Relaxed structures from a DFT study of Al at the Σ7 (0001) twist grain boundary in hcp Ru

They can include metastable forms and reference structures, such as a clean host or a free molecule. Learned potentials proposed many of the starting structures, and made any amorphous part.

A periodic cell (AlRu251), relaxed in r2SCAN with the first 42 atoms held:
252
Lattice="12.3917 0 0 -6.1959 10.7316 0 0 0 25.8435" pbc="T T T"
Ru 8.261 0 1.094
Ru 2.065 3.577 1.094
Ru -4.131 7.154 1.094
Ru 5.596 0.525 1.155
Ru 2.943 1.006 1.155
Ru 0.365 1.547 1.186
Ru 10.049 2.046 1.155
Ru 7.354 2.487 1.186
Ru 4.674 3.119 1.186
Ru -0.6 4.102 1.155
Ru 9.139 4.584 1.155
Ru 6.561 5.124 1.186
Ru 3.853 5.623 1.155
Ru 1.158 6.065 1.186
Ru -1.523 6.697 1.186
Ru 5.596 7.679 1.155
Ru 2.943 8.161 1.155
Ru 0.365 8.702 1.186
Ru -2.343 9.2 1.155
Ru -5.039 9.642 1.186
Ru 4.674 10.274 1.186
Ru 4.131 0 24.749
Ru 6.796 0.525 24.688
Ru 9.449 1.006 24.688
Ru -0.365 1.547 24.658
Ru 2.343 2.046 24.688
Ru 5.038 2.487 24.658
Ru 7.718 3.119 24.658
Ru -2.065 3.577 24.749
Ru 0.6 4.102 24.688
Ru 3.253 4.584 24.688
Ru 5.831 5.124 24.658
Ru 8.539 5.623 24.688
Ru -1.158 6.065 24.658
Ru 1.522 6.697 24.658
Ru 4.131 7.154 24.749
Ru 6.796 7.679 24.688
Ru -2.943 8.161 24.688
Ru -0.365 8.702 24.658
Ru 2.343 9.2 24.688
Ru 5.038 9.642 24.658
Ru -4.674 10.274 24.658
Ru 4.129 0.001 3.299
Ru 1.484 0.496 3.255
Ru 11.22 1.041 3.254
Ru 8.563 1.528 3.255
Ru 5.881 2.044 3.255
Ru 3.236 2.551 3.256
Ru 0.59 3.076 3.254
Ru -2.066 3.578 3.308
Ru 7.681 4.071 3.253
Ru 5.024 4.616 3.255
Ru 2.367 5.105 3.256
Ru -0.317 5.621 3.253
Ru -2.961 6.129 3.254
Ru 6.786 6.654 3.256
Ru 4.13 7.155 3.298
Ru 1.485 7.649 3.254
Ru -1.172 8.194 3.255
Ru -3.829 8.682 3.256
Ru 5.881 9.198 3.255
Ru 3.235 9.706 3.255
Ru 0.59 10.231 3.256
Ru 8.259 0 5.363
Ru 5.604 0.509 5.38
Ru 2.953 1.022 5.381
Ru 0.301 1.534 5.4
Ru 10.03 2.045 5.38
Ru 7.373 2.55 5.399
Ru 4.717 3.072 5.392
Ru 2.066 3.576 5.363
Ru -0.591 4.087 5.38
Ru 9.147 4.6 5.381
Ru 6.496 5.11 5.39
Ru 3.834 5.624 5.379
Ru 1.177 6.128 5.389
Ru -1.48 6.649 5.4
Ru -4.131 7.156 5.363
Ru 5.604 7.664 5.379
Ru 2.952 8.176 5.379
Ru 0.301 8.687 5.392
Ru -2.363 9.201 5.38
Ru -5.02 9.704 5.392
Ru 4.717 10.226 5.389
Ru 1.475 0.506 7.535
Ru 11.213 1.028 7.525
Ru 8.553 1.531 7.534
Ru 5.893 2.045 7.534
Ru 3.241 2.555 7.541
Ru 0.59 3.067 7.534
Ru 7.672 4.082 7.525
Ru 5.016 4.605 7.529
Ru 2.36 5.11 7.54
Ru -0.304 5.622 7.524
Ru -2.955 6.134 7.534
Ru 6.783 6.645 7.54
Ru 1.476 7.661 7.529
Ru -1.179 8.181 7.535
Ru -3.836 8.686 7.541
Ru 5.892 9.198 7.529
Ru 3.242 9.709 7.54
Ru 0.588 10.223 7.541
Ru 4.128 0 7.557
Ru 10.324 3.578 7.569
Ru 4.128 7.154 7.557
Ru 8.26 0.002 9.619
Ru 2.062 3.578 9.62
Ru 8.26 7.153 9.62
Ru 5.6 0.505 9.664
Ru 2.956 1.021 9.664
Ru 0.309 1.534 9.67
Ru 10.021 2.053 9.654
Ru 7.366 2.541 9.669
Ru 4.706 3.082 9.666
Ru -0.596 4.077 9.654
Ru 9.156 4.602 9.654
Ru 6.51 5.114 9.659
Ru 3.829 5.626 9.666
Ru 1.17 6.111 9.658
Ru -1.486 6.657 9.67
Ru 5.601 7.66 9.668
Ru 2.955 8.177 9.667
Ru 0.312 8.69 9.666
Ru -2.366 9.205 9.663
Ru -5.026 9.691 9.666
Ru 4.704 10.237 9.659
Ru 1.52 0.453 11.735
Ru 5.824 2.032 11.737
Ru 5.057 4.668 11.732
Ru 1.509 7.592 11.732
Ru -1.157 8.246 11.735
Ru 5.815 9.204 11.734
Ru 4.128 0 11.829
Ru 11.24 1.061 11.752
Ru 8.499 1.514 11.774
Ru 3.234 2.569 11.763
Ru 0.632 3.03 11.774
Ru 7.684 4.042 11.752
Ru 2.336 5.105 11.765
Ru -0.347 5.631 11.753
Ru -2.944 6.188 11.774
Ru 6.799 6.628 11.764
Ru 4.129 7.155 11.827
Ru -3.846 8.673 11.764
Ru 3.248 9.73 11.764
Ru 0.604 10.222 11.763
Al 10.324 3.578 11.872
Ru 2.069 3.581 14.02
Ru 8.259 7.154 14.02
Ru 2.07 10.727 14.02
Ru 10.875 0.462 14.129
Ru 1.157 1.096 14.104
Ru 3.855 1.53 14.078
Ru 6.572 2.028 14.103
Ru 9.142 2.558 14.085
Ru -0.59 3.057 14.085
Ru 4.681 4.035 14.108
Ru 7.358 4.661 14.13
Ru -2.351 5.112 14.085
Ru 0.363 5.605 14.128
Ru 2.943 6.149 14.074
Ru 5.596 6.624 14.075
Ru -1.524 7.605 14.104
Ru 1.158 8.239 14.107
Ru 3.86 8.686 14.074
Ru 6.561 9.186 14.107
Ru -3.249 9.723 14.078
Ru -0.598 10.206 14.078
Ru 4.133 0 16.218
Ru 6.79 0.502 16.179
Ru 9.435 1.023 16.186
Ru -0.31 1.535 16.183
Ru 2.37 2.05 16.179
Ru 5.027 2.538 16.176
Ru 7.684 3.08 16.183
Ru -2.063 3.577 16.211
Ru 0.596 4.079 16.187
Ru 3.241 4.603 16.179
Ru 5.881 5.112 16.177
Ru 8.565 5.628 16.187
Ru -1.17 6.115 16.183
Ru 1.491 6.66 16.177
Ru 4.133 7.154 16.218
Ru 6.788 7.656 16.179
Ru -2.956 8.179 16.179
Ru -0.312 8.688 16.176
Ru 2.37 9.203 16.179
Ru 5.027 9.689 16.177
Ru -4.708 10.236 16.176
Ru 10.914 0.504 18.31
Ru 1.179 1.026 18.316
Ru 3.837 1.53 18.303
Ru 6.498 2.042 18.316
Ru 9.152 2.555 18.304
Ru -0.593 3.068 18.305
Ru 2.07 3.576 18.289
Ru 4.718 4.081 18.314
Ru 7.374 4.604 18.31
Ru -2.36 5.105 18.305
Ru 0.303 5.62 18.31
Ru 2.955 6.131 18.304
Ru 5.606 6.646 18.304
Ru -4.131 7.157 18.29
Ru -1.478 7.66 18.316
Ru 1.178 8.181 18.314
Ru 3.834 8.684 18.304
Ru 6.499 9.197 18.314
Ru -3.242 9.709 18.303
Ru -0.591 10.221 18.303
Ru 2.065 10.728 18.289
Ru 4.132 0 20.479
Ru 6.787 0.509 20.463
Ru 9.44 1.022 20.465
Ru -0.301 1.533 20.454
Ru 2.364 2.045 20.463
Ru 5.02 2.549 20.454
Ru 7.676 3.072 20.454
Ru -2.064 3.577 20.478
Ru 0.592 4.086 20.464
Ru 3.244 4.6 20.465
Ru 5.896 5.11 20.451
Ru 8.558 5.622 20.464
Ru -1.176 6.127 20.454
Ru 1.48 6.648 20.451
Ru 4.132 7.154 20.481
Ru 6.788 7.663 20.464
Ru -2.952 8.177 20.464
Ru -0.301 8.687 20.453
Ru 2.363 9.2 20.464
Ru 5.02 9.704 20.452
Ru -4.716 10.226 20.454
Ru 8.261 -0.001 22.547
Ru 2.065 3.576 22.546
Ru -4.131 7.154 22.547
Ru 10.906 0.494 22.59
Ru 1.171 1.039 22.589
Ru 3.827 1.526 22.588
Ru 6.51 2.042 22.589
Ru 9.155 2.551 22.589
Ru -0.592 3.075 22.588
Ru 4.71 4.071 22.589
Ru 7.367 4.616 22.59
Ru -2.369 5.103 22.589
Ru 0.314 5.62 22.59
Ru 2.959 6.128 22.588
Ru 5.605 6.653 22.588
Ru -1.486 7.648 22.589
Ru 1.17 8.193 22.59
Ru 3.827 8.681 22.588
Ru 6.51 9.197 22.59
Ru -3.237 9.705 22.588
Ru -0.592 10.23 22.588

A periodic cell (AlRu251), relaxed in r2SCAN with the first 42 atoms held:
252
Lattice="12.3917 0 0 -6.1959 10.7316 0 0 0 25.8435" pbc="T T T"
Ru 8.261 0 1.094
Ru 2.065 3.577 1.094
Ru -4.131 7.154 1.094
Ru 5.596 0.525 1.155
Ru 2.943 1.006 1.155
Ru 0.365 1.547 1.186
Ru 10.049 2.046 1.155
Ru 7.354 2.487 1.186
Ru 4.674 3.119 1.186
Ru -0.6 4.102 1.155
Ru 9.139 4.584 1.155
Ru 6.561 5.124 1.186
Ru 3.853 5.623 1.155
Ru 1.158 6.065 1.186
Ru -1.523 6.697 1.186
Ru 5.596 7.679 1.155
Ru 2.943 8.161 1.155
Ru 0.365 8.702 1.186
Ru -2.343 9.2 1.155
Ru -5.039 9.642 1.186
Ru 4.674 10.274 1.186
Ru 4.131 0 24.749
Ru 6.796 0.525 24.688
Ru 9.449 1.006 24.688
Ru -0.365 1.547 24.658
Ru 2.343 2.046 24.688
Ru 5.038 2.487 24.658
Ru 7.718 3.119 24.658
Ru -2.065 3.577 24.749
Ru 0.6 4.102 24.688
Ru 3.253 4.584 24.688
Ru 5.831 5.124 24.658
Ru 8.539 5.623 24.688
Ru -1.158 6.065 24.658
Ru 1.522 6.697 24.658
Ru 4.131 7.154 24.749
Ru 6.796 7.679 24.688
Ru -2.943 8.161 24.688
Ru -0.365 8.702 24.658
Ru 2.343 9.2 24.688
Ru 5.038 9.642 24.658
Ru -4.674 10.274 24.658
Ru 4.132 0.004 3.299
Ru 1.488 0.498 3.254
Ru 11.223 1.042 3.253
Ru 8.566 1.531 3.264
Ru 5.882 2.047 3.251
Ru 3.237 2.555 3.255
Ru 0.595 3.079 3.253
Ru -2.066 3.582 3.3
Ru 7.685 4.075 3.258
Ru 5.026 4.621 3.252
Ru 2.37 5.108 3.255
Ru -0.312 5.625 3.262
Ru -2.958 6.129 3.258
Ru 6.789 6.656 3.262
Ru 4.133 7.158 3.3
Ru 1.488 7.652 3.255
Ru -1.168 8.198 3.252
Ru -3.827 8.686 3.255
Ru 5.883 9.201 3.254
Ru 3.238 9.709 3.256
Ru 0.593 10.234 3.256
Ru 8.266 0.008 5.367
Ru 5.61 0.516 5.379
Ru 2.958 1.03 5.38
Ru 0.308 1.54 5.394
Ru 10.034 2.047 5.378
Ru 7.375 2.549 5.384
Ru 4.723 3.078 5.392
Ru 2.072 3.584 5.362
Ru -0.58 4.093 5.374
Ru 9.155 4.606 5.404
Ru 6.498 5.118 5.386
Ru 3.841 5.629 5.38
Ru 1.181 6.132 5.394
Ru -1.468 6.661 5.381
Ru -4.129 7.165 5.361
Ru 5.612 7.669 5.383
Ru 2.958 8.183 5.381
Ru 0.306 8.695 5.391
Ru -2.357 9.208 5.383
Ru -5.014 9.711 5.392
Ru 4.723 10.233 5.391
Ru 1.485 0.516 7.531
Ru 11.222 1.039 7.528
Ru 8.56 1.541 7.543
Ru 5.9 2.057 7.53
Ru 3.251 2.568 7.543
Ru 0.598 3.08 7.538
Ru -2.059 3.588 7.514
Ru 7.683 4.093 7.5
Ru 5.026 4.617 7.531
Ru 2.372 5.12 7.541
Ru -0.295 5.633 7.53
Ru -2.944 6.144 7.502
Ru 6.793 6.655 7.544
Ru 1.487 7.672 7.528
Ru -1.17 8.194 7.529
Ru -3.828 8.699 7.54
Ru 5.9 9.211 7.531
Ru 3.249 9.72 7.539
Ru 0.597 10.233 7.542
Ru 4.14 0.011 7.559
Ru 4.137 7.166 7.558
Ru 8.269 0.01 9.623
Ru 2.065 3.591 9.622
Ru -4.127 7.172 9.627
Ru 5.619 0.528 9.669
Ru 2.97 1.042 9.663
Ru 0.322 1.55 9.665
Ru 10.026 2.057 9.665
Ru 7.373 2.543 9.679
Ru 4.722 3.098 9.67
Ru -0.576 4.102 9.666
Al 9.184 4.631 9.674
Ru 6.529 5.131 9.671
Ru 3.852 5.638 9.667
Ru 1.185 6.13 9.664
Ru -1.464 6.677 9.667
Ru 5.611 7.674 9.665
Ru 2.971 8.195 9.665
Ru 0.318 8.695 9.667
Ru -2.357 9.22 9.668
Ru -5.01 9.701 9.667
Ru 4.714 10.266 9.668
Ru 1.531 0.482 11.733
Ru 11.246 1.109 11.737
Ru 5.842 2.05 11.745
Ru 5.058 4.691 11.74
Ru -0.341 5.634 11.732
Ru 1.535 7.629 11.735
Ru -1.141 8.271 11.736
Ru 5.843 9.207 11.735
Ru 4.143 0.018 11.827
Ru 8.552 1.541 11.768
Ru 3.266 2.59 11.771
Ru 0.603 3.072 11.763
Ru 7.765 4.064 11.768
Ru 2.356 5.124 11.762
Ru -2.932 6.201 11.824
Ru 6.801 6.653 11.759
Ru 4.14 7.167 11.831
Ru -3.849 8.705 11.764
Ru 3.265 9.742 11.773
Ru 0.607 10.224 11.767
Ru -2.028 3.582 11.882
Ru 2.058 3.563 14.019
Ru 8.257 7.145 14.023
Ru 2.059 10.714 14.02
Ru 10.857 0.436 14.107
Ru 1.148 1.065 14.111
Ru 3.838 1.518 14.079
Ru 6.551 2.009 14.115
Ru 9.123 2.551 14.087
Ru -0.614 3.028 14.066
Ru 4.661 4.014 14.106
Ru 7.333 4.634 14.116
Ru -2.356 5.089 14.074
Ru 0.351 5.588 14.109
Ru 2.935 6.135 14.079
Ru 5.583 6.606 14.076
Ru -1.541 7.582 14.098
Ru 1.145 8.224 14.109
Ru 3.841 8.673 14.081
Ru 6.548 9.164 14.11
Ru -3.259 9.711 14.081
Ru -0.612 10.187 14.077
Ru 6.778 0.484 16.182
Ru 9.425 1.011 16.18
Ru -0.323 1.517 16.181
Ru 2.357 2.037 16.178
Ru 5.016 2.524 16.177
Ru 7.672 3.067 16.183
Ru 10.319 3.56 16.229
Ru 0.58 4.061 16.179
Ru 3.228 4.589 16.177
Ru 5.869 5.098 16.184
Ru 8.552 5.612 16.178
Ru -1.182 6.097 16.175
Ru 1.475 6.644 16.176
Ru 4.124 7.141 16.221
Ru 6.776 7.638 16.182
Ru -2.967 8.165 16.176
Ru -0.324 8.672 16.179
Ru 2.358 9.19 16.178
Ru 5.017 9.679 16.179
Ru -4.719 10.221 16.178
Ru -2.072 10.717 16.22
Ru 10.905 0.493 18.319
Ru 1.169 1.015 18.314
Ru 3.826 1.519 18.302
Ru 6.489 2.031 18.316
Ru 9.141 2.541 18.307
Ru -0.597 3.055 18.305
Ru 2.058 3.566 18.286
Ru 4.708 4.071 18.315
Ru 7.363 4.593 18.318
Ru -2.37 5.096 18.306
Ru 0.294 5.608 18.318
Ru 2.945 6.12 18.302
Ru 5.596 6.633 18.308
Ru 8.254 7.144 18.286
Ru -1.487 7.648 18.314
Ru 1.168 8.17 18.314
Ru 3.826 8.674 18.304
Ru 6.49 9.186 18.315
Ru -3.25 9.697 18.304
Ru -0.599 10.21 18.304
Ru 2.058 10.719 18.288
Ru 6.783 0.502 20.464
Ru 9.434 1.015 20.463
Ru -0.305 1.525 20.453
Ru 2.357 2.039 20.463
Ru 5.014 2.542 20.453
Ru 7.67 3.064 20.452
Ru 10.322 3.57 20.481
Ru 0.587 4.079 20.462
Ru 3.238 4.593 20.464
Ru 5.889 5.103 20.454
Ru 8.553 5.617 20.463
Ru -1.181 6.12 20.451
Ru 1.474 6.642 20.452
Ru 4.125 7.147 20.481
Ru 6.783 7.656 20.463
Ru -2.957 8.17 20.464
Ru -0.306 8.68 20.453
Ru 2.357 9.193 20.464
Ru 5.014 9.696 20.454
Ru -4.721 10.219 20.453
Ru -2.07 10.724 20.48
Ru 2.062 3.573 22.547
Ru 8.259 7.149 22.546
Ru 2.062 10.727 22.546
Ru 10.903 0.491 22.59
Ru 1.168 1.035 22.59
Ru 3.824 1.522 22.588
Ru 6.508 2.04 22.59
Ru 9.152 2.547 22.588
Ru -0.594 3.072 22.587
Ru 4.707 4.068 22.589
Ru 7.364 4.612 22.59
Ru -2.371 5.1 22.587
Ru 0.312 5.616 22.59
Ru 2.956 6.124 22.588
Ru 5.601 6.649 22.588
Ru -1.488 7.645 22.589
Ru 1.168 8.19 22.589
Ru 3.825 8.677 22.588
Ru 6.508 9.194 22.589
Ru -3.24 9.702 22.589
Ru -0.594 10.227 22.588

A periodic cell (AlRu251), relaxed in r2SCAN with the first 42 atoms held:
252
Lattice="12.3917 0 0 -6.1959 10.7316 0 0 0 25.8435" pbc="T T T"
Ru 8.261 0 1.094
Ru 2.065 3.577 1.094
Ru -4.131 7.154 1.094
Ru 5.596 0.525 1.155
Ru 2.943 1.006 1.155
Ru 0.365 1.547 1.186
Ru 10.049 2.046 1.155
Ru 7.354 2.487 1.186
Ru 4.674 3.119 1.186
Ru -0.6 4.102 1.155
Ru 9.139 4.584 1.155
Ru 6.561 5.124 1.186
Ru 3.853 5.623 1.155
Ru 1.158 6.065 1.186
Ru -1.523 6.697 1.186
Ru 5.596 7.679 1.155
Ru 2.943 8.161 1.155
Ru 0.365 8.702 1.186
Ru -2.343 9.2 1.155
Ru -5.039 9.642 1.186
Ru 4.674 10.274 1.186
Ru 4.131 0 24.749
Ru 6.796 0.525 24.688
Ru 9.449 1.006 24.688
Ru -0.365 1.547 24.658
Ru 2.343 2.046 24.688
Ru 5.038 2.487 24.658
Ru 7.718 3.119 24.658
Ru -2.065 3.577 24.749
Ru 0.6 4.102 24.688
Ru 3.253 4.584 24.688
Ru 5.831 5.124 24.658
Ru 8.539 5.623 24.688
Ru -1.158 6.065 24.658
Ru 1.522 6.697 24.658
Ru 4.131 7.154 24.749
Ru 6.796 7.679 24.688
Ru -2.943 8.161 24.688
Ru -0.365 8.702 24.658
Ru 2.343 9.2 24.688
Ru 5.038 9.642 24.658
Ru -4.674 10.274 24.658
Ru 4.134 0.009 3.305
Ru 1.487 0.5 3.253
Ru 11.223 1.046 3.254
Ru 8.567 1.535 3.254
Ru 5.882 2.052 3.257
Ru 3.239 2.558 3.258
Ru 0.592 3.083 3.254
Ru -2.063 3.585 3.299
Ru 7.683 4.079 3.261
Ru 5.026 4.622 3.257
Ru 2.37 5.112 3.262
Ru -0.313 5.628 3.255
Ru -2.958 6.136 3.256
Ru 6.79 6.661 3.253
Ru 4.132 7.163 3.297
Ru 1.488 7.655 3.255
Ru -1.17 8.2 3.256
Ru -3.826 8.689 3.256
Ru 5.883 9.205 3.255
Ru 3.237 9.713 3.256
Ru 0.593 10.236 3.254
Ru 8.267 0.013 5.365
Ru 5.61 0.518 5.376
Ru 2.955 1.032 5.377
Ru 0.306 1.546 5.394
Ru 10.036 2.059 5.38
Ru 7.382 2.563 5.386
Ru 4.721 3.084 5.411
Ru 2.066 3.593 5.361
Ru -0.586 4.099 5.38
Ru 9.153 4.612 5.382
Ru 6.509 5.128 5.385
Ru 3.835 5.641 5.374
Ru 1.182 6.138 5.395
Ru -1.473 6.663 5.391
Ru -4.126 7.168 5.364
Ru 5.61 7.677 5.382
Ru 2.958 8.191 5.38
Ru 0.307 8.701 5.393
Ru -2.356 9.215 5.384
Ru -5.014 9.716 5.392
Ru 4.722 10.24 5.391
Ru 1.484 0.53 7.53
Ru 11.221 1.052 7.532
Ru 8.562 1.554 7.541
Ru 5.903 2.063 7.496
Ru 3.248 2.572 7.506
Ru 0.597 3.09 7.543
Ru 7.681 4.103 7.533
Ru 5.024 4.629 7.494
Ru 2.37 5.13 7.545
Ru -0.295 5.644 7.529
Ru -2.944 6.154 7.538
Ru 6.794 6.668 7.54
Ru 1.484 7.683 7.532
Ru -1.17 8.203 7.53
Ru -3.827 8.707 7.541
Ru 5.902 9.22 7.531
Ru 3.248 9.732 7.541
Ru 0.595 10.246 7.543
Ru 4.139 0.021 7.562
Ru -2.057 3.599 7.559
Ru 4.136 7.173 7.559
Ru 8.268 0.027 9.624
Al 4.72 3.139 9.646
Ru 2.073 3.61 9.633
Ru -4.123 7.175 9.62
Ru 5.61 0.527 9.681
Ru 2.975 1.043 9.666
Ru 0.322 1.563 9.671
Ru 10.02 2.077 9.667
Ru 7.377 2.577 9.675
Ru -0.573 4.107 9.667
Ru 9.171 4.634 9.661
Ru 6.534 5.144 9.674
Ru 3.829 5.656 9.683
Ru 1.181 6.146 9.667
Ru -1.475 6.688 9.666
Ru 5.612 7.689 9.666
Ru 2.975 8.205 9.661
Ru 0.318 8.732 9.67
Ru -2.356 9.229 9.666
Ru -5.008 9.734 9.666
Ru 4.718 10.269 9.664
Ru 1.535 0.501 11.737
Ru 11.238 1.127 11.741
Ru 7.738 4.077 11.733
Ru -0.346 5.645 11.739
Ru 1.528 7.66 11.729
Ru -1.147 8.281 11.743
Ru 5.848 9.228 11.733
Ru 4.138 0.017 11.833
Ru 8.546 1.56 11.764
Ru 5.801 2.12 11.768
Ru 3.279 2.626 11.806
Ru 0.601 3.09 11.766
Ru -2.05 3.603 11.828
Ru 5.085 4.782 11.816
Ru 2.339 5.137 11.766
Ru -2.926 6.186 11.774
Ru 6.819 6.681 11.752
Ru 4.138 7.199 11.822
Ru -3.839 8.721 11.763
Ru 3.266 9.763 11.771
Ru 0.603 10.242 11.771
Ru 2.057 3.542 14.014
Ru 5.567 6.575 14.046
Ru 8.265 7.126 14.02
Ru 2.064 10.703 14.015
Ru 10.862 0.422 14.105
Ru 1.144 1.048 14.114
Ru 3.833 1.486 14.098
Ru 6.561 1.977 14.101
Ru 9.136 2.544 14.084
Ru -0.617 3.017 14.075
Ru 4.633 3.959 14.092
Ru 7.345 4.62 14.113
Ru -2.361 5.085 14.079
Ru 0.352 5.571 14.117
Ru 2.932 6.122 14.089
Ru -1.533 7.574 14.106
Ru 1.149 8.201 14.113
Ru 3.842 8.661 14.078
Ru 6.545 9.144 14.11
Ru -3.261 9.689 14.087
Ru -0.615 10.172 14.08
Ru 6.779 0.466 16.185
Ru 9.425 0.998 16.177
Ru -0.324 1.506 16.182
Ru 2.354 2.024 16.182
Ru 5.019 2.506 16.18
Ru 7.672 3.051 16.173
Ru 10.319 3.55 16.221
Ru 0.579 4.049 16.187
Ru 3.231 4.573 16.174
Ru 5.868 5.077 16.175
Ru 8.55 5.6 16.178
Ru -1.18 6.088 16.18
Ru 1.476 6.63 16.181
Ru 4.127 7.124 16.213
Ru 6.776 7.621 16.177
Ru -2.966 8.15 16.178
Ru -0.322 8.659 16.183
Ru 2.359 9.178 16.178
Ru 5.017 9.663 16.177
Ru -4.721 10.205 16.177
Ru -2.072 10.701 16.226
Ru 10.905 0.483 18.314
Ru 1.168 1.004 18.316
Ru 3.826 1.508 18.304
Ru 6.491 2.02 18.316
Ru 9.141 2.533 18.303
Ru -0.599 3.046 18.306
Ru 2.058 3.557 18.287
Ru 4.71 4.059 18.314
Ru 7.364 4.582 18.315
Ru -2.372 5.087 18.302
Ru 0.294 5.598 18.317
Ru 2.947 6.111 18.308
Ru 5.598 6.621 18.301
Ru 8.253 7.133 18.288
Ru -1.486 7.637 18.316
Ru 1.17 8.16 18.316
Ru 3.827 8.662 18.302
Ru 6.489 9.174 18.313
Ru -3.251 9.686 18.305
Ru -0.598 10.198 18.309
Ru 2.059 10.709 18.288
Ru 7.672 3.058 20.449
Ru 6.784 0.495 20.464
Ru 9.435 1.009 20.463
Ru -0.306 1.519 20.453
Ru 2.357 2.032 20.463
Ru 5.014 2.536 20.453
Ru 10.322 3.564 20.48
Ru 0.587 4.072 20.464
Ru 3.239 4.585 20.463
Ru 5.89 5.096 20.454
Ru 8.553 5.609 20.462
Ru -1.182 6.113 20.453
Ru 1.475 6.635 20.451
Ru 4.126 7.14 20.478
Ru 6.782 7.65 20.463
Ru -2.957 8.163 20.464
Ru -0.306 8.673 20.454
Ru 2.359 9.187 20.463
Ru 5.015 9.69 20.452
Ru -4.722 10.212 20.453
Ru -2.07 10.717 20.481
Ru 2.062 3.57 22.546
Ru 8.258 7.147 22.546
Ru 2.063 10.724 22.546
Ru 10.903 0.487 22.589
Ru 1.168 1.032 22.59
Ru 3.825 1.519 22.588
Ru 6.508 2.036 22.589
Ru 9.152 2.544 22.589
Ru -0.595 3.069 22.588
Ru 4.707 4.065 22.588
Ru 7.364 4.609 22.59
Ru -2.372 5.096 22.588
Ru 0.312 5.613 22.589
Ru 2.956 6.121 22.589
Ru 5.601 6.646 22.586
Ru -1.488 7.642 22.59
Ru 1.168 8.186 22.589
Ru 3.825 8.673 22.588
Ru 6.507 9.19 22.589
Ru -3.24 9.698 22.589
Ru -0.594 10.223 22.587
